Relaxed structures from a DFT study of a Si dangling bond (backed by two Ge and one O) near the interface of HfO2/SiO2 on Si0.75Ge0.25(001) strained to Si

They can include metastable forms and reference structures, such as a clean host or a free molecule. Learned potentials proposed many of the starting structures, and made any amorphous part.

A reaction's end (Ge22H6Hf33O130Si100), relaxed in r2SCAN:
291
Lattice="10.8885 0 0 0 10.8885 0 1.0626 -0.3853 38.1647" pbc="T T T"
H 5.751 0.009 0.099
O 2.853 2.74 0.079
O 8.272 8.159 0.126
Si 4.043 3.855 0.231
Si 3.98 9.318 0.229
Si 9.459 9.272 0.21
Si 1.587 1.744 0.327
Si 1.906 6.977 0.32
Si 7.195 6.976 0.399
Si 7.553 1.859 0.492
Si 9.177 3.616 0.497
H 5.568 0.061 0.822
Ge 2.804 0.033 1.523
Si 0.195 8.111 1.523
Si 8.508 0.064 1.641
Si 5.687 2.785 1.61
Ge 5.546 8.158 1.6
Si 3.041 5.473 1.657
Ge 0.072 2.75 1.777
Ge 8.294 5.404 1.751
Si 4.277 1.371 2.924
Ge 6.994 9.598 2.949
Ge 1.544 4.192 3.027
Si 9.778 6.79 2.999
Si 1.499 9.508 2.964
Si 6.905 4.097 3.143
Si 4.311 6.796 3.104
Si 9.759 1.292 3.183
Si 5.596 0.034 4.36
Ge 2.925 2.719 4.369
Si 8.334 2.712 4.431
Si 2.894 8.193 4.368
Ge 8.37 8.164 4.362
Si 0.186 5.501 4.451
Si 5.632 5.474 4.516
Si 0.248 10.835 4.471
Si 6.96 1.36 5.747
Si 1.577 1.355 5.811
Si 4.247 4.099 5.789
Si 9.718 4.09 5.791
Si 7.018 6.829 5.834
Si 1.554 6.85 5.762
Si 4.27 9.544 5.765
Si 9.724 9.519 5.778
Ge 8.34 0.003 7.139
Ge 5.601 2.711 7.146
Si 2.955 0.033 7.171
Si 11.085 2.725 7.164
Ge 2.893 5.476 7.165
Si 8.392 5.47 7.177
Ge 11.053 8.145 7.173
Si 5.637 8.194 7.172
Si 9.722 1.366 8.531
Ge 6.985 4.114 8.545
Ge 1.555 9.561 8.547
Si 4.28 1.366 8.589
Si 1.53 4.1 8.553
Si 4.301 6.816 8.551
Si 9.709 6.795 8.604
Si 6.994 9.533 8.565
Si 5.677 0.025 9.938
Si 11.023 -0.002 9.915
Si 2.935 2.788 9.905
Si 5.618 5.464 9.949
Si 8.346 8.181 9.948
Ge 8.345 2.697 9.955
Si 11.081 5.443 9.954
Ge 2.946 8.17 9.962
Si 1.539 1.391 11.138
Si 9.689 4.109 11.292
Si 1.547 6.8 11.334
Si 6.972 6.824 11.294
Si 4.359 9.557 11.293
Si 6.988 1.339 11.403
Si 4.296 4.109 11.363
Si 9.682 9.539 11.358
Ge 2.944 0.101 12.514
Ge 11.044 2.654 12.553
Si 2.963 5.528 12.71
Ge 8.32 5.47 12.701
Si 11.082 8.175 12.688
Si 8.323 -0.029 12.805
Si 5.648 2.726 12.768
Ge 5.668 8.185 12.755
Ge 1.55 4.066 13.894
Si 1.632 9.59 13.883
Si 4.274 1.325 14.083
Si 9.756 1.313 14.074
Si 9.731 6.843 14.086
Si 6.971 4.096 14.17
Si 4.223 6.904 14.193
Ge 7.021 9.517 14.357
Si 2.629 2.496 15.24
Si 10.906 5.206 15.241
Si 0.533 0.17 15.309
Si 8.699 2.962 15.33
Si 3.244 8.762 15.361
Si 5.04 10.411 15.408
Si 5.826 5.751 15.456
Si 8.241 7.826 15.635
O 1.557 1.369 15.753
O 9.804 4.095 15.809
O 7.05 6.743 15.896
H 0.786 5.816 16.346
O 3.061 3.296 16.585
O 8.165 2.186 16.669
O 11.175 10.238 16.716
H 5.277 -0.044 16.816
O 2.46 8.64 16.832
O 5.103 5.402 16.877
O 8.888 8.066 17.131
Si 1.262 9.355 17.688
Si 2.589 3.371 18.129
O 6.469 3.546 18.055
Si 7.852 2.71 18.168
O 1.063 3.964 18.238
O 10.024 5.898 18.168
Si 5.307 4.647 18.283
Si 9.777 7.488 18.369
O 11.208 8.241 18.389
O 2.68 1.892 18.75
O 9.222 3.456 18.661
O 3.821 4.211 18.802
Si 10.498 4.478 18.814
O 1.951 10.256 18.844
O 7.442 1.494 19.127
O 5.942 5.574 19.452
Si 2.06 0.748 19.689
O 8.995 7.729 19.799
O 0.559 1.271 20.053
O 6.661 10.065 20.145
Si 7.526 0.541 20.416
O 10.726 4.725 20.385
O 9.121 0.25 20.603
O 2.921 0.56 21.038
Si 6.385 5.183 20.964
Si 10.384 1.026 21.219
O 7.83 4.526 21.234
Si 9.194 7.984 21.392
Hf 5.996 8.793 21.476
O 5.283 4.15 21.594
O 6.383 6.654 21.671
O 10.366 8.946 21.747
O 7.069 1.207 21.808
O 3.249 5.748 21.823
Hf 9.714 4.455 21.991
O 4.145 8.222 22.041
O 10.026 2.409 22.064
O 9.321 6.573 22.244
O 7.855 8.566 22.221
O 2.852 3.131 22.325
Si 3.888 4.356 22.35
O 1.547 7.687 22.312
O 11.038 0.272 22.499
Si 3.011 7.176 22.53
O 5.388 10.27 22.739
Hf 3.147 1.023 22.947
O 11.29 4.804 23.305
Hf 0.691 9.226 23.286
Hf 7.58 6.629 23.495
O 2.583 9.946 23.451
Hf 6.577 0.84 23.697
O 4.902 1.949 23.745
O 1.589 1.803 23.892
O 3.838 4.591 24.008
O 6.468 4.999 23.977
Hf 10.433 1.53 24.12
O 8.858 4.855 24.111
O 8.407 1.972 24.167
O 3.344 7.198 24.205
O 5.877 7.607 24.2
Hf 1.845 3.818 24.331
Hf 4.436 9.185 24.288
O 11.46 7.82 24.821
Hf 10.428 6.024 24.891
O 8.729 7.445 24.947
O 10.635 10.591 24.895
Hf 5.038 5.913 25.141
O 6.219 10.137 25.053
O 3.716 0.326 25.219
Hf 7.501 3.597 25.171
O 10.999 3.063 25.418
O 1.379 5.471 25.624
O 6.58 1.662 25.707
Hf 4.541 2.188 25.881
O 2.716 3.001 26.057
O 5.586 4.002 26.089
Hf 2.154 7.307 26.168
O 3.715 8.761 26.19
O 6.699 6.262 26.48
O 3.758 6.014 26.665
O 8.601 9.76 26.681
O 9.789 5.986 26.765
Hf 6.816 -0.256 26.919
Hf 8.297 7.577 26.942
Hf 10.521 10.407 26.949
O 1.456 0.763 27.008
O 1.282 9.109 27.028
O 7.996 3.748 27.063
Hf 3.021 10.462 27.066
O 9.925 1.44 27.191
Hf 0.941 2.704 27.315
O 4.693 0.877 27.513
O 6.495 8.805 27.721
Hf 6.51 4.906 28.049
O 1.942 6.891 28.228
O 9.975 7.938 28.175
O 7.268 1.121 28.351
O 10.392 3.903 28.354
Hf 8.878 2.486 28.532
O 2.243 3.782 28.475
O 4.906 3.655 28.612
Hf 3.38 5.463 28.649
O 8.024 6.164 28.704
Hf 9.957 5.846 28.905
O 5.225 6.378 29.005
O 2.776 9.705 29.028
O 10.622 10.324 29.033
Hf 0.836 8.502 29.136
Hf 5.6 1.868 29.363
O 0.933 1.856 29.502
O 7.3 3.459 29.559
Hf 5.766 8.317 29.555
O 5.41 10.469 29.822
O 3.732 1.491 30.056
O 11.068 6.931 30.271
O 9.285 1.876 30.427
Hf 2.365 2.958 30.353
O 2.914 5.104 30.537
O 7.384 8.195 30.532
Hf 10.904 0.483 30.739
Hf 3.608 10.345 30.684
O 9.537 4.666 30.874
O 0.926 9.352 31.045
O 4.406 8.457 31.06
O 5.851 2.497 31.396
Hf 7.931 3.237 31.547
O 1.95 0.842 31.759
O 1.056 3.683 31.793
Si 10.579 4.503 32.088
Si 7.711 8.393 32.101
O 3.501 3.368 32.23
O 7.073 4.921 32.224
Hf 11.164 7.864 32.302
O 9.883 0.081 32.428
O 2.392 7.205 32.428
O 9.172 7.831 32.365
O 7.463 9.94 32.48
Hf 2.514 5.174 32.61
Si 4.833 2.588 32.673
O 7.807 1.695 32.773
O 11.236 5.807 32.765
O 6.499 7.58 32.916
O 3.21 9.823 32.872
O 4.263 1.103 33.041
Si 8.412 0.239 33.075
Si 2.748 0.464 33.15
O 4.722 5.93 33.098
Hf 4.049 7.937 33.138
O 9.756 3.587 33.185
Si 6.373 5.926 33.242
O 5.443 3.302 34.008
O 11.193 8.719 34.093
O 1.919 0.775 34.463
O 2.421 5.162 34.571
O 8.276 0.076 34.701
O 7.186 5.824 34.654
Si 9.984 3.448 34.846
O 3.414 7.557 34.994
O 11.5 2.882 35.196
O 8.765 2.549 35.366
O 9.661 4.931 35.387
O 9.246 7.474 35.398
O 3.486 2.528 35.482
Si 5.112 2.788 35.538
Si 10.751 8.132 35.522
Si 1.948 1.96 35.58
Si 8.493 6.054 35.605
Si 2.417 6.401 35.607
Si 7.824 1.266 35.696
O 6.203 1.562 35.688
O 11.806 6.96 35.874
O 5.432 3.787 36.79
O 10.815 9.196 36.78
O 1.839 1.278 37.045
O 2.777 5.786 37.076
O 7.888 5.949 37.108
H 5.59 9.402 37.095
O 8.223 0.836 37.19
H 10.736 3.673 37.345
O 3.895 7.845 38.011

A reaction's end (Ge22H6Hf33O130Si100), relaxed in r2SCAN:
291
Lattice="10.8885 0 0 0 10.8885 0 1.0626 -0.3853 38.1647" pbc="T T T"
O 2.84 2.762 0.083
O 8.307 8.135 0.132
Si 4.047 3.859 0.225
Si 9.474 9.269 0.204
Si 1.59 1.748 0.33
Si 1.994 7.056 0.297
Si 4.064 9.385 0.295
Si 7.201 6.98 0.404
Si 7.501 1.802 0.491
Si 9.14 3.572 0.49
Ge 2.82 0.056 1.548
Si 0.241 8.137 1.504
Si 8.512 0.05 1.638
Si 5.674 2.772 1.611
Si 3.068 5.504 1.64
Ge 5.586 8.177 1.638
Ge 8.299 5.389 1.737
Ge 0.064 2.754 1.768
Si 4.291 1.374 2.942
Ge 1.555 4.21 2.999
Si 9.805 6.789 2.965
Si 1.514 9.52 2.976
Ge 7.018 9.614 2.974
Si 6.912 4.09 3.137
Si 4.331 6.803 3.115
Si 9.763 1.292 3.178
Si 5.61 0.04 4.377
Ge 2.929 2.735 4.36
Si 8.342 2.712 4.43
Si 0.199 5.506 4.437
Si 2.908 8.198 4.373
Ge 8.399 8.159 4.352
Si 5.647 5.47 4.518
Si 0.253 10.842 4.474
Si 1.585 1.367 5.806
Si 6.972 1.367 5.757
Si 4.254 4.104 5.789
Si 9.731 4.095 5.782
Si 7.038 6.829 5.826
Si 1.562 6.852 5.759
Si 4.282 9.547 5.771
Si 9.737 9.518 5.779
Ge 8.351 0.002 7.141
Ge 5.608 2.716 7.149
Si 2.962 0.041 7.169
Si 0.205 2.731 7.162
Ge 2.902 5.48 7.165
Si 8.406 5.472 7.174
Ge 11.065 8.147 7.174
Si 5.653 8.194 7.168
Si 9.732 1.37 8.53
Ge 6.995 4.119 8.544
Si 4.312 6.819 8.549
Ge 1.566 9.566 8.546
Si 4.289 1.369 8.59
Si 1.538 4.104 8.552
Si 9.719 6.798 8.603
Si 7.004 9.534 8.566
Si 5.685 0.027 9.938
Si 11.032 0.001 9.915
Si 2.943 2.792 9.905
Si 5.628 5.467 9.948
Si 8.356 8.182 9.947
Ge 8.354 2.699 9.953
Si 11.09 5.445 9.954
Ge 2.957 8.174 9.96
Si 1.548 1.394 11.138
Si 9.697 4.111 11.291
Si 1.556 6.804 11.332
Si 6.98 6.827 11.294
Si 4.368 9.56 11.293
Si 6.996 1.341 11.401
Si 4.304 4.112 11.362
Si 9.691 9.542 11.357
Ge 2.952 0.104 12.514
Ge 11.051 2.656 12.552
Si 2.971 5.53 12.709
Ge 8.328 5.472 12.7
Si 11.09 8.177 12.687
Si 8.331 -0.027 12.804
Si 5.655 2.728 12.768
Ge 5.676 8.188 12.755
Ge 1.557 4.069 13.893
Si 1.639 9.592 13.882
Si 4.281 1.327 14.084
Si 9.762 1.315 14.073
Si 9.738 6.845 14.085
Si 6.978 4.098 14.169
Si 4.23 6.906 14.193
Ge 7.028 9.52 14.357
Si 2.634 2.498 15.239
Si 10.913 5.207 15.241
Si 0.539 0.171 15.307
Si 8.705 2.963 15.329
Si 3.25 8.764 15.361
Si 5.047 10.413 15.409
Si 5.832 5.753 15.456
Si 8.246 7.828 15.634
O 1.563 1.37 15.751
O 9.81 4.097 15.808
O 7.056 6.745 15.894
H 0.793 5.817 16.347
O 3.062 3.299 16.585
O 8.168 2.188 16.666
O 11.179 10.239 16.713
H 5.285 -0.043 16.817
O 2.464 8.641 16.831
O 5.108 5.404 16.877
O 8.892 8.068 17.13
Si 1.266 9.356 17.687
Si 2.589 3.373 18.13
O 6.469 3.545 18.053
Si 7.853 2.71 18.166
O 1.064 3.966 18.239
O 10.027 5.9 18.166
Si 5.309 4.647 18.282
Si 9.779 7.489 18.369
O 11.211 8.242 18.388
O 2.681 1.894 18.75
O 9.222 3.458 18.659
O 3.822 4.213 18.801
Si 10.498 4.48 18.814
O 1.953 10.258 18.841
O 7.444 1.492 19.123
O 5.944 5.573 19.452
Si 2.059 0.749 19.688
O 8.996 7.73 19.798
O 0.558 1.272 20.051
O 6.661 10.064 20.142
Si 7.525 0.54 20.413
O 10.724 4.726 20.386
O 9.121 0.25 20.602
O 2.92 0.561 21.038
Si 6.383 5.182 20.965
Si 10.383 1.026 21.218
O 7.827 4.524 21.236
Si 9.191 7.984 21.392
Hf 5.994 8.792 21.473
O 5.28 4.149 21.595
O 6.38 6.654 21.672
O 10.362 8.947 21.748
O 7.067 1.208 21.804
O 3.246 5.747 21.823
Hf 9.711 4.456 21.992
O 4.143 8.221 22.042
O 10.024 2.41 22.062
O 9.317 6.573 22.244
O 7.851 8.565 22.219
O 2.847 3.131 22.325
O 1.544 7.687 22.31
Si 3.884 4.355 22.351
O 11.039 0.273 22.497
Si 3.008 7.175 22.529
O 5.386 10.269 22.735
Hf 3.142 1.024 22.948
O 11.287 4.806 23.307
Hf 0.688 9.225 23.285
O 2.579 9.945 23.45
Hf 7.576 6.629 23.496
Hf 6.573 0.842 23.693
O 4.896 1.949 23.741
O 1.585 1.804 23.895
O 3.835 4.589 24.009
O 6.464 4.999 23.979
Hf 10.429 1.531 24.119
O 8.854 4.855 24.112
O 8.402 1.973 24.165
O 3.341 7.196 24.205
O 5.874 7.606 24.202
Hf 1.84 3.819 24.333
Hf 4.433 9.184 24.285
O 11.456 7.818 24.819
Hf 10.423 6.022 24.895
O 10.628 10.591 24.892
O 8.724 7.442 24.951
O 6.216 10.138 25.049
Hf 5.033 5.913 25.144
O 3.711 0.326 25.214
Hf 7.496 3.597 25.172
O 10.993 3.064 25.418
O 1.374 5.47 25.626
O 6.574 1.662 25.703
Hf 4.535 2.189 25.878
O 2.711 3.001 26.059
O 5.58 4.001 26.09
Hf 2.151 7.307 26.168
O 3.709 8.762 26.186
O 6.693 6.261 26.485
O 3.755 6.014 26.667
O 8.597 9.756 26.683
O 9.784 5.984 26.77
Hf 6.813 -0.256 26.914
Hf 8.292 7.574 26.946
Hf 10.516 10.41 26.946
O 1.45 0.764 27.007
O 1.274 9.109 27.024
O 7.988 3.747 27.065
Hf 3.015 10.463 27.061
O 9.916 1.442 27.187
Hf 0.934 2.705 27.318
O 4.683 0.881 27.509
O 6.481 8.808 27.715
Hf 6.503 4.907 28.055
O 1.939 6.892 28.226
O 9.967 7.932 28.182
O 7.258 1.121 28.347
O 10.381 3.903 28.36
Hf 8.868 2.485 28.531
O 2.233 3.783 28.478
O 4.898 3.662 28.617
Hf 3.375 5.462 28.652
O 8.019 6.159 28.71
Hf 9.952 5.844 28.914
O 5.219 6.384 29.011
O 2.775 9.698 29.02
O 10.614 10.323 29.027
Hf 0.83 8.5 29.132
Hf 5.588 1.865 29.362
O 0.915 1.86 29.497
O 7.292 3.456 29.562
Hf 5.76 8.326 29.551
O 5.399 10.48 29.817
O 3.716 1.496 30.052
O 11.074 6.926 30.272
O 9.27 1.867 30.427
Hf 2.346 2.961 30.36
O 2.898 5.107 30.538
O 7.395 8.218 30.502
Hf 10.89 0.482 30.735
Hf 3.591 10.352 30.678
O 9.531 4.658 30.896
O 0.924 9.358 31.035
O 4.416 8.475 31.071
O 5.846 2.476 31.396
Hf 7.925 3.224 31.55
O 1.923 0.87 31.752
O 1.05 3.685 31.81
Si 10.572 4.5 32.114
Si 7.723 8.388 32.074
O 3.501 3.375 32.223
O 7.056 4.898 32.229
O 9.186 7.835 32.339
Hf 11.18 7.866 32.298
O 9.878 0.075 32.431
O 2.397 7.213 32.429
O 7.459 9.929 32.477
Hf 2.516 5.187 32.615
Si 4.822 2.581 32.666
O 7.804 1.687 32.786
O 11.232 5.81 32.78
O 3.152 9.827 32.837
O 6.519 7.558 32.875
O 4.24 1.097 33.032
Si 8.407 0.228 33.078
Si 2.718 0.469 33.137
O 4.716 5.947 33.105
Hf 4.062 7.966 33.145
O 9.749 3.58 33.211
Si 6.368 5.922 33.235
O 5.43 3.297 34.001
O 11.188 8.711 34.094
H 5.606 9.606 34.31
O 1.904 0.774 34.462
O 2.424 5.166 34.579
O 8.252 0.046 34.703
O 7.17 5.826 34.654
Si 9.966 3.425 34.873
H 5.17 9.344 34.866
O 3.387 7.583 34.986
O 11.492 2.877 35.214
O 8.775 2.492 35.409
O 9.621 4.902 35.418
O 9.239 7.46 35.393
O 3.476 2.525 35.482
Si 5.102 2.779 35.529
Si 10.742 8.12 35.52
Si 1.94 1.953 35.584
Si 8.472 6.048 35.611
Si 2.413 6.416 35.602
Si 7.796 1.225 35.71
O 6.181 1.544 35.663
O 11.792 6.945 35.88
O 5.439 3.773 36.781
O 10.807 9.193 36.771
O 1.846 1.261 37.047
O 2.824 5.848 37.073
O 7.858 5.974 37.114
O 8.117 0.761 37.215
H 10.701 3.624 37.338
H 5.784 9.578 37.257
O 4.017 7.902 37.97

A reaction's end (Ge22H6Hf33O130Si100), relaxed in r2SCAN:
291
Lattice="10.8885 0 0 0 10.8885 0 1.0626 -0.3853 38.1647" pbc="T T T"
O 2.841 2.763 0.083
O 8.306 8.135 0.132
Si 4.047 3.86 0.225
Si 9.474 9.268 0.205
Si 1.59 1.748 0.331
Si 1.995 7.057 0.297
Si 4.065 9.386 0.297
Si 7.201 6.98 0.405
Si 7.501 1.803 0.491
Si 9.14 3.572 0.491
Ge 2.82 0.056 1.549
Si 0.241 8.138 1.504
Si 8.512 0.05 1.638
Si 5.674 2.773 1.612
Si 3.068 5.505 1.64
Ge 5.586 8.177 1.64
Ge 8.299 5.39 1.737
Ge 0.064 2.754 1.769
Si 4.291 1.374 2.942
Ge 1.555 4.211 3
Si 9.805 6.79 2.965
Si 1.515 9.52 2.976
Ge 7.018 9.614 2.975
Si 6.912 4.09 3.138
Si 4.331 6.803 3.116
Si 9.763 1.292 3.178
Si 5.61 0.041 4.377
Ge 2.929 2.736 4.361
Si 8.342 2.713 4.431
Si 0.198 5.507 4.437
Si 2.908 8.198 4.374
Ge 8.4 8.159 4.352
Si 0.254 -0.046 4.474
Si 5.647 5.47 4.519
Si 1.585 1.367 5.807
Si 6.972 1.367 5.758
Si 4.254 4.104 5.79
Si 9.731 4.095 5.782
Si 7.038 6.83 5.827
Si 1.562 6.853 5.76
Si 4.282 9.547 5.772
Si 9.737 9.519 5.78
Ge 8.351 0.003 7.141
Ge 5.608 2.717 7.149
Si 2.962 0.042 7.169
Si 0.205 2.732 7.162
Ge 2.902 5.481 7.166
Si 8.406 5.472 7.174
Ge 11.065 8.147 7.175
Si 5.653 8.194 7.169
Si 9.732 1.37 8.53
Ge 6.995 4.12 8.544
Si 4.312 6.819 8.549
Ge 1.565 9.567 8.546
Si 4.288 1.37 8.591
Si 1.538 4.104 8.553
Si 9.719 6.798 8.604
Si 7.004 9.535 8.566
Si 5.685 0.027 9.938
Si 11.032 0.001 9.915
Si 2.943 2.792 9.906
Si 5.627 5.468 9.949
Si 8.355 8.182 9.948
Ge 8.353 2.699 9.954
Si 11.09 5.446 9.955
Ge 2.957 8.174 9.96
Si 1.548 1.395 11.139
Si 9.697 4.112 11.291
Si 1.556 6.804 11.332
Si 6.98 6.828 11.295
Si 4.367 9.56 11.294
Si 6.996 1.341 11.401
Si 4.304 4.112 11.362
Si 9.69 9.542 11.358
Ge 2.952 0.104 12.515
Ge 11.051 2.657 12.553
Si 2.97 5.53 12.71
Ge 8.327 5.472 12.701
Si 11.09 8.177 12.688
Si 8.33 -0.027 12.804
Si 5.654 2.728 12.768
Ge 5.675 8.188 12.756
Ge 1.557 4.069 13.894
Si 1.639 9.592 13.883
Si 4.281 1.327 14.084
Si 9.762 1.315 14.073
Si 9.738 6.845 14.086
Si 6.977 4.098 14.169
Si 4.23 6.907 14.194
Ge 7.028 9.52 14.357
Si 2.634 2.498 15.24
Si 10.912 5.207 15.242
Si 0.538 0.171 15.308
Si 8.704 2.963 15.33
Si 3.25 8.764 15.362
Si 5.047 10.413 15.41
Si 5.832 5.753 15.456
Si 8.246 7.828 15.634
O 1.562 1.37 15.751
O 9.81 4.096 15.809
O 7.056 6.745 15.895
H 0.792 5.817 16.348
O 3.062 3.298 16.585
O 8.168 2.187 16.667
O 11.178 10.238 16.713
H 5.286 -0.042 16.817
O 2.464 8.641 16.831
O 5.108 5.404 16.877
O 8.892 8.068 17.131
Si 1.265 9.355 17.687
Si 2.589 3.372 18.13
O 6.469 3.544 18.054
Si 7.853 2.709 18.166
O 1.063 3.965 18.239
O 10.026 5.899 18.167
Si 5.308 4.647 18.282
Si 9.779 7.489 18.369
O 11.211 8.241 18.388
O 9.222 3.457 18.66
O 2.68 1.893 18.75
O 3.822 4.213 18.801
Si 10.498 4.479 18.814
O 1.953 10.257 18.842
O 7.444 1.491 19.123
O 5.944 5.572 19.452
Si 2.059 0.749 19.689
O 8.996 7.729 19.798
O 0.558 1.271 20.051
O 6.661 10.064 20.143
Si 7.525 0.54 20.414
O 10.724 4.725 20.386
O 9.12 0.25 20.602
O 2.92 0.56 21.038
Si 6.383 5.181 20.966
Si 10.383 1.025 21.218
O 7.827 4.523 21.236
Si 9.191 7.983 21.392
Hf 5.994 8.792 21.473
O 5.279 4.149 21.595
O 6.38 6.653 21.672
O 10.362 8.946 21.748
O 7.067 1.207 21.804
O 3.246 5.747 21.823
Hf 9.711 4.455 21.993
O 4.143 8.22 22.042
O 10.024 2.409 22.062
O 9.317 6.572 22.244
O 7.851 8.565 22.219
O 2.847 3.131 22.325
O 1.544 7.687 22.31
Si 3.883 4.354 22.351
O 11.039 0.272 22.498
Si 3.008 7.174 22.53
O 5.386 10.269 22.735
Hf 3.141 1.023 22.948
O 11.286 4.805 23.307
Hf 0.688 9.224 23.285
O 2.579 9.944 23.45
Hf 7.576 6.628 23.496
Hf 6.572 0.841 23.693
O 4.896 1.949 23.741
O 1.585 1.804 23.895
O 3.835 4.589 24.009
O 6.464 4.998 23.979
Hf 10.429 1.53 24.12
O 8.854 4.854 24.112
O 8.402 1.972 24.165
O 3.341 7.196 24.205
O 5.874 7.606 24.202
Hf 1.84 3.818 24.334
Hf 4.433 9.183 24.285
O 11.455 7.817 24.819
Hf 10.423 6.022 24.895
O 10.628 10.591 24.892
O 8.724 7.442 24.951
O 6.215 10.138 25.049
Hf 5.033 5.912 25.144
O 3.711 0.326 25.214
Hf 7.496 3.596 25.172
O 10.993 3.064 25.418
O 1.374 5.469 25.626
O 6.574 1.662 25.703
Hf 4.535 2.189 25.878
O 2.71 3.001 26.059
O 5.58 4.001 26.09
Hf 2.151 7.306 26.168
O 3.709 8.762 26.186
O 6.693 6.261 26.485
O 3.755 6.013 26.667
O 8.597 9.755 26.683
O 9.784 5.983 26.77
Hf 6.813 -0.257 26.914
Hf 8.292 7.573 26.946
Hf 10.515 10.409 26.946
O 1.449 0.764 27.007
O 1.274 9.109 27.025
O 7.988 3.747 27.065
Hf 3.015 10.463 27.061
O 9.915 1.441 27.187
Hf 0.934 2.704 27.318
O 4.682 0.881 27.509
O 6.481 8.808 27.715
Hf 6.503 4.906 28.055
O 1.938 6.891 28.226
O 9.967 7.931 28.182
O 7.258 1.121 28.348
O 10.381 3.902 28.36
Hf 8.868 2.484 28.531
O 2.233 3.783 28.478
O 4.897 3.661 28.617
Hf 3.375 5.461 28.652
O 8.019 6.158 28.71
Hf 9.952 5.843 28.914
O 5.219 6.383 29.011
O 2.774 9.698 29.02
O 10.613 10.322 29.027
Hf 0.83 8.5 29.132
Hf 5.588 1.864 29.361
O 0.915 1.859 29.497
O 7.292 3.455 29.562
Hf 5.76 8.326 29.551
O 5.399 10.479 29.818
O 3.716 1.495 30.053
O 11.073 6.926 30.272
O 9.27 1.867 30.427
Hf 2.347 2.961 30.36
O 2.898 5.106 30.538
O 7.395 8.218 30.502
Hf 10.89 0.482 30.734
Hf 3.591 10.351 30.678
O 9.531 4.658 30.897
O 0.923 9.358 31.035
O 4.415 8.474 31.071
O 5.846 2.476 31.396
Hf 7.925 3.224 31.549
O 1.922 0.87 31.753
O 1.05 3.685 31.81
Si 10.572 4.5 32.115
Si 7.723 8.388 32.075
O 3.501 3.375 32.223
O 7.056 4.897 32.228
O 9.185 7.834 32.339
Hf 11.18 7.865 32.298
O 9.878 0.075 32.431
O 2.396 7.213 32.428
O 7.459 9.928 32.478
Hf 2.516 5.187 32.614
Si 4.822 2.581 32.666
O 7.805 1.687 32.786
O 11.232 5.809 32.78
O 3.152 9.826 32.836
O 6.519 7.558 32.875
O 4.239 1.097 33.032
Si 8.407 0.228 33.078
Si 2.718 0.468 33.137
O 4.716 5.947 33.105
Hf 4.062 7.965 33.144
O 9.749 3.579 33.212
Si 6.368 5.922 33.234
O 5.43 3.296 34.002
O 11.188 8.71 34.094
H 5.602 9.604 34.301
O 1.904 0.773 34.462
O 2.424 5.166 34.579
O 8.254 0.047 34.703
O 7.171 5.826 34.654
Si 9.966 3.425 34.873
H 5.167 9.347 34.859
O 3.387 7.583 34.985
O 11.492 2.876 35.215
O 8.774 2.493 35.41
O 9.622 4.902 35.418
O 9.239 7.46 35.393
O 3.476 2.525 35.482
Si 5.102 2.779 35.529
Si 10.742 8.12 35.52
Si 1.941 1.952 35.585
Si 8.472 6.048 35.612
Si 2.413 6.415 35.601
Si 7.796 1.225 35.711
O 6.181 1.543 35.663
O 11.793 6.944 35.88
O 5.439 3.773 36.781
O 10.808 9.193 36.771
O 1.847 1.26 37.048
O 2.825 5.849 37.073
O 7.858 5.974 37.114
O 8.118 0.761 37.215
H 10.701 3.624 37.338
H 5.787 9.58 37.261
O 4.019 7.902 37.97
